Relaxed structures from a DFT study of these cases:
- a C vacancy with N in place of Si beside it near the interface of SiO2 on the polar faces of 4H-SiC
- a C vacancy near the interface of SiO2 on the polar faces of 4H-SiC

They can include metastable forms and reference structures, such as a clean host or a free molecule. Learned potentials proposed many of the starting structures, and made any amorphous part.

A periodic cell (C90H8NO63Si119, net moment 3 μB), relaxed in HSE06:
281
Lattice="11.0972 0 0 -0.4268 11.089 0 -0.8096 0.6209 25.9901" pbc="T T T"
C 4.062 4.638 0.507
C 3.171 7.628 0.633
C 7.969 1.052 0.742
C 4.94 1.637 0.657
C 0.973 5.304 0.728
C 6.158 6.867 0.709
C 8.277 9.037 0.709
C 10.856 0.119 0.777
C 1.893 2.385 0.77
C 10.019 3.056 0.8
C 7.037 3.894 0.786
C 9.189 6.072 0.811
C 0.187 8.295 0.812
C 5.31 9.822 0.789
C 2.324 10.565 0.77
Si 3.633 2.902 1.241
Si 2.755 5.855 1.176
Si 5.739 5.133 1.298
Si 4.879 8.091 1.337
Si 7.038 10.332 1.281
Si 1.465 0.666 1.391
Si 6.602 2.18 1.361
Si 0.613 3.583 1.393
Si 8.742 4.324 1.398
Si -0.221 6.59 1.441
Si 7.858 7.326 1.353
Si 1.9 8.823 1.352
Si 9.986 9.505 1.385
Si 4.04 11.048 1.371
Si 9.638 1.37 1.509
C 2.755 5.846 3.126
C 6.599 2.155 3.244
C 3.627 2.902 3.168
C 5.732 5.115 3.199
C 7.882 7.324 3.234
C 4.882 8.078 3.218
C 1.911 8.81 3.238
C 7.039 10.318 3.198
C 4.041 11.041 3.249
C 1.475 0.672 3.268
C 9.607 1.393 3.342
C 0.627 3.613 3.268
C 8.742 4.36 3.269
C -0.215 6.577 3.292
C 10.005 9.525 3.264
Si 5.316 3.39 3.848
Si 2.349 4.129 3.825
Si 4.452 6.347 3.821
Si 6.597 8.575 3.835
Si 6.177 0.435 3.869
Si 3.191 1.183 3.862
Si 0.218 1.9 3.924
Si 8.301 2.636 3.897
Si 10.454 4.848 3.891
Si 7.443 5.6 3.853
Si 1.503 7.076 3.853
Si 9.587 7.808 3.89
Si 3.613 9.313 3.87
Si 0.624 10.03 3.884
Si 8.732 10.754 3.903
C 5.32 3.383 5.749
C 2.354 4.128 5.736
C 7.449 5.6 5.74
C 4.456 6.352 5.719
C 1.501 7.077 5.747
C 6.597 8.567 5.732
C 6.176 0.423 5.762
C 3.191 1.177 5.764
C 0.21 1.902 5.794
C 8.298 2.634 5.778
C 10.455 4.854 5.764
C 9.591 7.81 5.771
C 3.615 9.311 5.764
C 0.628 10.033 5.777
C 8.731 10.758 5.779
Si 5.731 5.122 6.345
Si 1.488 0.672 6.405
Si 9.589 1.4 6.381
Si 6.587 2.14 6.397
Si 3.622 2.895 6.394
Si 0.649 3.633 6.379
Si 8.741 4.367 6.361
Si 2.771 5.848 6.38
Si -0.208 6.582 6.37
Si 7.871 7.329 6.362
Si 4.891 8.072 6.369
Si 1.915 8.802 6.389
Si 10.016 9.535 6.4
Si 7.022 10.277 6.391
Si 4.043 11.034 6.398
C 9.59 1.399 8.245
C 8.751 4.363 8.226
C 5.724 5.126 8.215
C -0.203 6.586 8.245
C 7.87 7.333 8.239
C 1.486 0.674 8.292
C 6.574 2.128 8.308
C 3.623 2.887 8.294
C 0.654 3.633 8.256
C 2.769 5.846 8.277
C 4.895 8.071 8.263
C 1.915 8.801 8.277
C 10.017 9.54 8.284
C 7.021 10.278 8.273
C 4.042 11.031 8.296
Si 10.048 3.111 8.843
Si 7.005 3.884 8.793
Si 9.172 6.114 8.826
Si 7.891 0.914 8.905
Si 1.914 2.405 8.926
Si 4.047 4.612 8.908
Si 1.063 5.351 8.907
Si 6.169 6.835 8.887
Si 3.198 7.57 8.912
Si 0.205 8.306 8.899
Si 8.301 9.048 8.903
Si 5.319 9.793 8.914
Si 2.337 10.525 8.916
Si -0.659 11.273 8.909
Si 4.869 1.652 8.988
C 7.046 4.09 10.582
C 10.069 3.102 10.707
C 9.19 6.126 10.678
C 8.047 0.779 10.753
N 4.675 1.595 10.776
C 1.908 2.416 10.83
C 4.057 4.582 10.816
C 1.068 5.347 10.814
C 6.162 6.85 10.788
C 3.203 7.564 10.816
C 0.204 8.301 10.786
C 8.302 9.032 10.797
C 5.307 9.822 10.815
C 2.331 10.515 10.801
C -0.653 11.277 10.8
Si 8.766 4.36 11.11
Si 1.483 0.676 11.404
Si 5.766 5.101 11.408
Si 2.782 5.833 11.446
Si -0.237 6.571 11.39
Si 7.891 7.289 11.385
Si 1.904 8.798 11.412
Si 10.019 9.546 11.392
Si 4.018 11.042 11.444
Si 9.611 1.447 11.476
Si 3.623 2.865 11.465
Si 0.618 3.628 11.454
Si 4.901 8.084 11.458
Si 7.02 10.27 11.45
C 8.735 4.311 12.835
C 1.492 0.679 13.26
C 5.831 5.076 13.29
C 2.802 5.859 13.349
C -0.271 6.533 13.285
C 7.914 7.262 13.278
C 1.89 8.798 13.285
C 10.028 9.557 13.261
C 7.033 10.275 13.332
C 9.606 1.454 13.442
C 3.615 2.907 13.429
C 0.583 3.63 13.407
C 4.929 8.065 13.395
C 4.039 11.007 13.369
C 6.674 2.173 13.811
Si 10.214 4.798 13.84
Si 7.657 5.434 13.803
Si 9.609 7.812 13.84
Si 8.401 2.879 13.949
Si 4.565 6.311 13.924
Si 1.435 7.071 13.881
Si 0.63 10.048 13.878
Si 8.744 10.772 13.932
Si 6.18 0.388 14.016
Si 3.176 1.149 13.953
Si 0.247 1.875 13.99
Si 5.343 3.433 14.021
Si 2.272 4.195 14.028
Si 6.677 8.519 13.954
Si 3.566 9.226 14.019
C 8.779 4.447 15.152
H 1.27 7.138 15.326
O 9.553 7.938 15.471
O 0.682 10.22 15.522
O 2.966 1.03 15.582
O 5.407 3.695 15.648
O 4.787 6.226 15.558
O 7.001 8.542 15.583
O 3.332 8.954 15.639
O 8.741 10.498 15.561
O 5.583 11.348 15.631
O 0.445 1.666 15.65
O 2.046 4.481 15.652
Si 8.491 8.986 16.122
Si 1.542 0.549 16.212
H 8.782 4.512 16.236
Si 5.153 4.998 16.56
H 10.393 1.761 17.077
Si 2.376 5.167 17.095
O 2.387 6.783 17.073
Si 3.068 8.261 17.099
Si 6.203 0.684 17.164
O 7.431 1.725 17.295
O 3.863 4.684 17.475
O 4.873 1.422 17.738
O 6.259 5.332 17.681
O 8.724 8.917 17.692
O 4.52 8.176 17.794
O 1.221 11.507 17.814
O 9.998 1.536 17.928
O 6.072 10.383 17.944
O 2.089 9.124 18.054
O 1.473 4.588 18.307
Si 8.581 2.134 18.358
O 8.677 3.758 18.48
O 8.924 6.454 18.699
Si 5.553 9.037 18.678
Si 8.369 7.959 18.938
Si 1.469 10.333 18.932
Si 4.55 2.201 19.124
O 6.76 8.044 19.081
O 2.996 2.618 19.244
Si 5.872 5.026 19.268
O 5.494 3.462 19.371
Si 8.682 5.042 19.469
Si 1.881 3.71 19.626
O 0.056 10.016 19.638
O 8.161 1.449 19.763
H 4.827 5.9 19.791
O 4.808 9.516 20.015
O 7.221 5.192 20.147
O 0.543 2.983 20.173
O 2.487 10.673 20.166
O 4.949 1.151 20.275
O 9.055 8.563 20.255
O 9.793 4.818 20.61
Si 4.037 10.759 20.675
Si 10.086 9.672 20.8
O 2.429 4.658 20.851
Si 8.667 1.149 21.261
Si -0.505 3.573 21.27
O 9.228 10.953 21.289
O 9.552 2.435 21.716
O 1.056 6.69 21.756
O -0.234 9.008 22.058
O 7.346 0.933 22.193
Si 1.656 5.236 22.16
O 4.509 10.69 22.224
O 0.417 4.204 22.466
Si 0.203 7.632 22.757
Si 5.624 11.532 23.06
O 9.981 6.79 23.218
O 2.538 5.482 23.496
O 5.232 1.575 23.842
O 1.156 7.92 24.038
O 8.837 4.465 24.125
O 4.131 3.704 24.242
O 9.761 2.038 24.335
O 5.074 6.002 24.319
O 3.938 8.194 24.283
O 6.679 8.253 24.302
O 2.38 10.122 24.348
O 6.171 10.656 24.291
O 2.636 1.587 24.382
O 8.716 10.385 24.357
O 0.004 11.259 24.352
Si 9.597 5.88 24.488
Si 3.681 5.177 24.608
Si 4.089 2.208 24.762
Si 5.319 7.521 24.833
Si 2.442 8.568 24.774
Si 7.318 9.682 24.845
Si 1.504 11.33 24.919
Si 9.636 11.636 24.906
Si 8.802 3.127 25.068
O -0.092 5.672 25.307
O 7.453 2.148 25.357
O 8.561 6.767 25.37
H 1.002 3.013 25.666
H 6.257 4.501 25.682
H -0.64 8.872 25.708
H 4.471 10.457 25.687

A periodic cell (C90H8NO63Si119, charge -1, net moment 2 μB), relaxed in HSE06:
281
Lattice="11.0972 0 0 -0.4268 11.089 0 -0.8096 0.6209 25.9901" pbc="T T T"
C 4.06 4.637 0.508
C 3.168 7.628 0.635
C 7.967 1.052 0.743
C 4.939 1.636 0.657
C 0.971 5.303 0.731
C 6.156 6.866 0.71
C 8.274 9.037 0.71
C 10.853 0.118 0.778
C 1.89 2.384 0.77
C 10.017 3.056 0.801
C 7.035 3.894 0.787
C 9.186 6.072 0.812
C 0.185 8.295 0.813
C 5.308 9.822 0.789
C 2.321 10.565 0.771
Si 3.631 2.9 1.245
Si 2.753 5.855 1.182
Si 5.737 5.132 1.303
Si 4.877 8.091 1.342
Si 7.036 10.332 1.286
Si 1.462 0.666 1.396
Si 6.6 2.18 1.365
Si 0.611 3.582 1.398
Si 8.739 4.323 1.403
Si -0.224 6.589 1.446
Si 7.856 7.326 1.358
Si 1.897 8.823 1.357
Si 9.983 9.504 1.39
Si 4.038 11.047 1.375
Si 9.635 1.37 1.513
C 2.753 5.846 3.127
C 6.596 2.155 3.244
C 3.624 2.901 3.167
C 5.729 5.115 3.199
C 7.879 7.324 3.235
C 4.88 8.078 3.22
C 1.909 8.809 3.239
C 7.037 10.318 3.199
C 4.039 11.04 3.249
C 1.472 0.671 3.269
C 9.604 1.393 3.342
C 0.624 3.612 3.269
C 8.739 4.36 3.27
C -0.219 6.576 3.293
C 10.002 9.525 3.265
Si 2.346 4.128 3.83
Si 4.45 6.347 3.828
Si 6.595 8.575 3.844
Si 6.174 0.434 3.875
Si 3.188 1.183 3.868
Si 0.214 1.899 3.931
Si 8.298 2.636 3.904
Si 5.313 3.389 3.853
Si 10.45 4.848 3.898
Si 7.441 5.599 3.86
Si 1.5 7.075 3.859
Si 9.584 7.808 3.897
Si 3.61 9.312 3.876
Si 0.621 10.029 3.891
Si 8.729 10.755 3.911
C 5.316 3.383 5.746
C 2.35 4.128 5.735
C 7.446 5.6 5.742
C 4.455 6.351 5.722
C 1.498 7.076 5.748
C 6.595 8.569 5.736
C 6.173 0.421 5.76
C 3.188 1.177 5.763
C 0.205 1.901 5.796
C 8.294 2.633 5.779
C 10.451 4.853 5.766
C 9.588 7.811 5.773
C 3.612 9.31 5.764
C 0.625 10.033 5.778
C 8.728 10.759 5.782
Si 1.485 0.673 6.412
Si 9.581 1.401 6.397
Si 6.581 2.139 6.405
Si 3.619 2.895 6.398
Si 0.645 3.632 6.387
Si 8.736 4.364 6.372
Si 5.731 5.118 6.357
Si 2.769 5.848 6.387
Si -0.212 6.581 6.377
Si 7.868 7.33 6.372
Si 4.891 8.071 6.377
Si 1.912 8.801 6.396
Si 10.013 9.536 6.41
Si 7.02 10.282 6.407
Si 4.042 11.033 6.404
C 8.746 4.36 8.23
C 5.726 5.122 8.222
C -0.206 6.585 8.247
C 7.868 7.334 8.242
C 1.483 0.674 8.293
C 9.581 1.401 8.254
C 6.565 2.127 8.294
C 3.618 2.888 8.29
C 0.652 3.634 8.256
C 2.768 5.846 8.278
C 4.895 8.07 8.266
C 1.912 8.799 8.278
C 10.014 9.541 8.286
C 7.019 10.288 8.283
C 4.039 11.028 8.293
Si 7.003 3.87 8.824
Si 9.167 6.11 8.835
Si 1.911 2.406 8.931
Si 10.044 3.11 8.853
Si 4.049 4.61 8.913
Si 1.061 5.35 8.913
Si 6.17 6.83 8.897
Si 3.198 7.57 8.917
Si 0.202 8.306 8.905
Si 8.296 9.054 8.916
Si 5.32 9.795 8.921
Si 2.334 10.525 8.921
Si -0.666 11.276 8.92
Si 7.88 0.93 8.957
Si 4.866 1.652 8.986
C 7.04 4.024 10.607
C 10.069 3.099 10.708
C 9.188 6.12 10.681
C 7.99 0.845 10.789
N 4.636 1.584 10.753
C 1.902 2.417 10.83
C 4.061 4.58 10.815
C 1.07 5.346 10.816
C 6.163 6.842 10.791
C 3.206 7.563 10.816
C 0.203 8.299 10.788
C 8.298 9.036 10.802
C 5.31 9.821 10.817
C 2.33 10.51 10.802
C -0.647 11.28 10.803
Si 8.746 4.342 11.108
Si 1.481 0.674 11.402
Si 5.788 5.075 11.404
Si 2.787 5.83 11.444
Si -0.241 6.567 11.391
Si 7.894 7.292 11.385
Si 1.904 8.796 11.411
Si 10.016 9.55 11.39
Si 7.028 10.317 11.444
Si 4.019 11.043 11.437
Si 9.577 1.436 11.458
Si 3.62 2.861 11.457
Si 0.61 3.625 11.454
Si 4.91 8.085 11.456
C 8.756 4.327 12.833
C 1.498 0.68 13.26
C 5.839 5.082 13.287
C 2.809 5.859 13.346
C -0.263 6.536 13.287
C 7.92 7.265 13.28
C 1.897 8.799 13.285
C 10.033 9.559 13.261
C 7.04 10.275 13.331
C 9.612 1.454 13.434
C 3.621 2.907 13.419
C 0.589 3.631 13.409
C 4.935 8.067 13.395
C 4.046 11.01 13.363
C 6.683 2.173 13.731
Si 10.218 4.799 13.845
Si 7.667 5.434 13.8
Si 9.615 7.814 13.836
Si 3.185 1.152 13.944
Si 8.389 2.874 13.908
Si 4.575 6.31 13.915
Si 1.443 7.071 13.876
Si 6.686 8.527 13.948
Si 0.634 10.049 13.873
Si 8.746 10.78 13.924
Si 6.198 0.416 13.989
Si 0.243 1.875 13.982
Si 5.371 3.417 13.988
Si 2.282 4.191 14.017
Si 3.576 9.233 14.009
C 8.781 4.442 15.146
H 1.284 7.136 15.323
O 9.561 7.942 15.47
O 0.691 10.217 15.521
O 2.972 1.035 15.578
O 0.445 1.663 15.649
O 5.411 3.683 15.627
O 2.059 4.477 15.648
O 4.784 6.222 15.556
O 7.006 8.544 15.584
O 3.34 8.958 15.636
O 8.749 10.504 15.559
O 5.586 11.35 15.614
Si 8.498 8.992 16.111
Si 1.548 0.551 16.199
H 8.778 4.503 16.23
Si 5.161 4.982 16.535
Si 6.202 0.687 17.138
H 10.385 1.735 17.055
Si 2.392 5.162 17.084
O 2.401 6.779 17.078
Si 3.076 8.26 17.087
O 7.426 1.729 17.297
O 3.877 4.673 17.469
O 4.873 1.422 17.73
O 6.267 5.319 17.664
O 8.733 8.923 17.686
O 4.525 8.178 17.793
O 1.228 11.505 17.807
O 10.001 1.537 17.92
O 6.072 10.391 17.936
O 2.095 9.117 18.053
Si 8.583 2.133 18.348
O 1.488 4.59 18.303
O 8.683 3.755 18.486
O 8.93 6.456 18.698
Si 5.56 9.043 18.665
Si 8.376 7.964 18.926
Si 1.477 10.332 18.919
Si 4.555 2.2 19.114
O 6.767 8.051 19.075
Si 5.871 5.026 19.246
O 3 2.615 19.251
O 5.496 3.462 19.372
Si 8.679 5.045 19.464
Si 1.887 3.713 19.619
O 0.068 10.018 19.639
O 8.169 1.448 19.759
H 4.827 5.902 19.767
O 4.822 9.518 20.011
O 7.216 5.198 20.135
O 0.543 2.993 20.167
O 9.061 8.564 20.247
O 2.496 10.672 20.157
O 4.957 1.153 20.269
O 9.785 4.821 20.615
Si 4.046 10.761 20.664
Si 10.092 9.672 20.793
O 2.432 4.657 20.852
Si 8.673 1.149 21.255
Si -0.506 3.577 21.264
O 9.233 10.952 21.288
O 9.558 2.433 21.714
O 1.056 6.689 21.757
O -0.234 9.006 22.055
O 7.35 0.935 22.19
Si 1.657 5.235 22.159
O 4.512 10.693 22.217
O 0.416 4.204 22.462
Si 0.202 7.631 22.756
Si 5.626 11.534 23.055
O 9.98 6.789 23.219
O 2.537 5.48 23.496
O 5.232 1.576 23.838
O 1.155 7.92 24.038
O 8.838 4.464 24.125
O 4.129 3.703 24.242
O 9.759 2.037 24.336
O 5.07 6.003 24.318
O 3.935 8.194 24.285
O 6.674 8.255 24.302
O 2.375 10.12 24.348
O 6.171 10.658 24.286
O 2.637 1.585 24.381
O 8.714 10.385 24.357
O 0.002 11.261 24.352
Si 9.596 5.879 24.491
Si 3.678 5.176 24.612
Si 4.089 2.206 24.764
Si 5.316 7.522 24.837
Si 2.439 8.568 24.778
Si 7.315 9.683 24.848
Si 1.502 11.33 24.923
Si 9.634 11.636 24.909
Si 8.801 3.126 25.071
O -0.093 5.675 25.308
O 7.451 2.148 25.356
O 8.556 6.765 25.369
H 0.998 3.012 25.667
H 6.256 4.501 25.683
H -0.644 8.872 25.709
H 4.469 10.455 25.687

A periodic cell (C90H8NO63Si119, charge -2, net moment 1 μB), relaxed in HSE06:
281
Lattice="11.0972 0 0 -0.4268 11.089 0 -0.8096 0.6209 25.9901" pbc="T T T"
C 4.058 4.638 0.506
C 3.166 7.629 0.633
C 7.966 1.052 0.741
C 4.938 1.637 0.656
C 0.97 5.304 0.729
C 6.155 6.867 0.707
C 8.273 9.037 0.707
C 10.852 0.119 0.776
C 1.889 2.385 0.768
C 10.017 3.057 0.799
C 7.034 3.895 0.783
C 9.185 6.073 0.809
C 0.184 8.296 0.811
C 5.307 9.823 0.786
C 2.32 10.566 0.77
Si 3.629 2.901 1.247
Si 2.751 5.855 1.185
Si 5.736 5.132 1.304
Si 4.876 8.092 1.342
Si 7.035 10.332 1.288
Si 1.462 0.667 1.397
Si 6.6 2.181 1.365
Si 0.61 3.583 1.4
Si 8.739 4.325 1.403
Si -0.225 6.59 1.447
Si 7.855 7.326 1.358
Si 1.896 8.824 1.358
Si 9.983 9.505 1.391
Si 4.037 11.048 1.377
Si 9.634 1.371 1.514
C 2.753 5.847 3.125
C 6.597 2.156 3.24
C 3.624 2.902 3.165
C 5.729 5.116 3.195
C 7.879 7.324 3.232
C 4.88 8.079 3.217
C 1.909 8.81 3.238
C 7.037 10.318 3.196
C 4.038 11.041 3.246
C 1.472 0.672 3.267
C 9.605 1.394 3.34
C 0.624 3.613 3.267
C 8.739 4.361 3.266
C -0.219 6.577 3.291
C 10.002 9.526 3.263
Si 2.346 4.13 3.835
Si 4.45 6.348 3.83
Si 6.595 8.575 3.846
Si 6.174 0.435 3.876
Si 3.189 1.183 3.871
Si 0.215 1.901 3.933
Si 8.298 2.637 3.906
Si 5.313 3.39 3.856
Si 10.45 4.849 3.901
Si 7.441 5.6 3.863
Si 1.5 7.076 3.863
Si 9.584 7.808 3.9
Si 3.611 9.313 3.879
Si 0.621 10.03 3.894
Si 8.729 10.755 3.912
C 5.316 3.384 5.742
C 2.351 4.129 5.735
C 7.447 5.6 5.74
C 4.455 6.352 5.718
C 1.498 7.077 5.747
C 6.595 8.568 5.733
C 6.173 0.422 5.755
C 3.189 1.178 5.762
C 0.208 1.903 5.794
C 8.295 2.634 5.774
C 10.452 4.855 5.763
C 9.588 7.811 5.772
C 3.613 9.311 5.763
C 0.625 10.034 5.777
C 8.729 10.76 5.78
Si 1.486 0.674 6.418
Si 9.584 1.404 6.396
Si 6.582 2.141 6.409
Si 3.621 2.897 6.405
Si 0.646 3.635 6.393
Si 8.736 4.365 6.38
Si 5.73 5.118 6.365
Si 2.771 5.849 6.393
Si -0.212 6.581 6.384
Si 7.867 7.327 6.379
Si 4.891 8.071 6.384
Si 1.913 8.802 6.401
Si 10.013 9.537 6.414
Si 7.019 10.28 6.406
Si 4.043 11.034 6.408
C 9.586 1.404 8.247
C 8.751 4.36 8.224
C 5.723 5.122 8.215
C -0.205 6.587 8.247
C 7.868 7.332 8.243
C 1.485 0.677 8.293
C 6.569 2.134 8.285
C 3.622 2.889 8.29
C 0.654 3.635 8.257
C 2.769 5.847 8.279
C 4.897 8.071 8.268
C 1.913 8.802 8.278
C 10.015 9.543 8.285
C 7.019 10.285 8.275
C 4.041 11.031 8.292
Si 9.166 6.106 8.846
Si 7.88 0.935 8.926
Si 1.916 2.41 8.939
Si 10.042 3.118 8.86
Si 7.006 3.885 8.865
Si 4.056 4.612 8.921
Si 1.063 5.352 8.919
Si 6.17 6.821 8.912
Si 3.2 7.571 8.923
Si 0.203 8.306 8.91
Si 8.296 9.051 8.918
Si 5.319 9.796 8.926
Si 2.337 10.529 8.928
Si -0.665 11.279 8.922
Si 4.875 1.657 8.993
C 7.033 3.989 10.611
C 10.068 3.112 10.71
C 9.197 6.128 10.683
C 8.028 0.806 10.757
N 4.637 1.581 10.751
C 1.907 2.422 10.833
C 4.067 4.584 10.816
C 1.073 5.351 10.816
C 6.158 6.85 10.8
C 3.206 7.568 10.818
C 0.205 8.306 10.789
C 8.298 9.041 10.801
C 5.306 9.829 10.819
C 2.33 10.515 10.805
C -0.651 11.285 10.802
Si 8.7 4.344 11.103
Si 1.482 0.681 11.407
Si 5.826 5.045 11.397
Si 2.796 5.829 11.446
Si -0.242 6.57 11.393
Si 7.892 7.287 11.388
Si 1.905 8.8 11.415
Si 10.016 9.553 11.394
Si 9.59 1.458 11.471
Si 3.635 2.867 11.468
Si 0.609 3.632 11.459
Si 4.912 8.086 11.462
Si 7.019 10.3 11.461
Si 4.02 11.051 11.453
C 8.753 4.321 12.83
C 1.491 0.682 13.264
C 5.842 5.074 13.299
C 2.811 5.858 13.346
C -0.262 6.536 13.285
C 7.92 7.268 13.281
C 1.897 8.8 13.287
C 10.031 9.56 13.263
C 7.034 10.278 13.337
C 9.603 1.458 13.429
C 3.625 2.907 13.423
C 0.591 3.634 13.412
C 4.933 8.069 13.397
C 4.042 11.013 13.374
C 6.675 2.154 13.758
Si 10.204 4.793 13.845
Si 7.667 5.428 13.802
Si 9.614 7.811 13.835
Si 3.185 1.158 13.943
Si 8.329 2.864 13.902
Si 4.584 6.303 13.913
Si 1.442 7.068 13.871
Si 6.684 8.53 13.947
Si 0.632 10.05 13.871
Si 8.738 10.785 13.922
Si 6.202 0.457 14.017
Si 0.232 1.881 13.978
Si 5.407 3.38 14.008
Si 2.291 4.186 14.015
Si 3.578 9.241 14.011
C 8.787 4.455 15.149
H 1.286 7.134 15.318
O 9.567 7.945 15.472
O 0.687 10.218 15.523
O 2.961 1.045 15.58
O 5.354 3.711 15.649
O 4.763 6.254 15.565
O 7.007 8.536 15.586
O 3.328 8.959 15.64
O 8.749 10.503 15.561
O 5.56 11.229 15.637
O 0.429 1.663 15.65
O 2.071 4.479 15.654
Si 8.495 8.989 16.104
Si 1.538 0.557 16.192
H 8.795 4.542 16.232
Si 5.141 5.013 16.54
H 10.364 1.72 17.035
Si 6.183 0.65 17.128
Si 2.381 5.174 17.085
O 2.367 6.792 17.093
Si 3.065 8.261 17.084
O 7.401 1.703 17.294
O 3.868 4.723 17.506
O 4.856 1.398 17.721
O 6.253 5.344 17.674
O 8.717 8.915 17.686
O 4.511 8.172 17.805
O 1.214 11.513 17.805
O 9.984 1.537 17.905
O 6.063 10.389 17.99
O 2.094 9.127 18.058
Si 8.56 2.12 18.328
O 1.474 4.587 18.302
O 8.657 3.742 18.479
O 8.914 6.447 18.699
Si 5.544 9.031 18.683
Si 8.361 7.956 18.922
Si 1.469 10.341 18.913
Si 4.553 2.188 19.095
O 6.755 8.042 19.097
O 3 2.611 19.246
Si 5.857 5.019 19.243
O 5.495 3.45 19.353
Si 8.661 5.031 19.454
Si 1.885 3.707 19.608
O 0.06 10.021 19.637
O 8.166 1.443 19.753
H 4.818 5.881 19.799
O 4.795 9.493 20.034
O 7.204 5.183 20.139
O 0.545 2.982 20.165
O 9.059 8.553 20.243
O 2.482 10.683 20.16
O 4.955 1.145 20.26
O 9.775 4.807 20.601
Si 4.034 10.758 20.661
O 2.426 4.65 20.849
Si 10.084 9.666 20.784
Si 8.667 1.144 21.245
Si -0.511 3.568 21.252
O 9.221 10.941 21.287
O 9.557 2.423 21.711
O 1.054 6.685 21.754
O -0.239 9.003 22.05
O 7.345 0.936 22.186
Si 1.65 5.228 22.152
O 4.499 10.703 22.218
O 0.405 4.202 22.454
Si 0.2 7.63 22.751
Si 5.621 11.537 23.05
O 9.979 6.788 23.217
O 2.529 5.472 23.493
O 5.235 1.579 23.841
O 1.155 7.92 24.032
O 8.837 4.464 24.124
O 4.127 3.704 24.241
O 9.761 2.04 24.335
O 5.063 6.005 24.313
O 3.932 8.196 24.282
O 6.671 8.255 24.3
O 2.371 10.12 24.347
O 6.168 10.656 24.278
O 2.638 1.584 24.379
O 8.711 10.388 24.355
O 0.001 11.262 24.351
Si 9.595 5.879 24.49
Si 3.672 5.175 24.61
Si 4.089 2.207 24.766
Si 5.312 7.522 24.836
Si 2.436 8.568 24.778
Si 7.311 9.685 24.846
Si 1.5 11.331 24.923
Si 9.633 11.638 24.909
Si 8.802 3.127 25.071
O -0.094 5.676 25.306
O 7.453 2.147 25.354
O 8.555 6.765 25.365
H 0.997 3.013 25.665
H 6.255 4.501 25.68
H -0.644 8.873 25.707
H 4.469 10.457 25.685
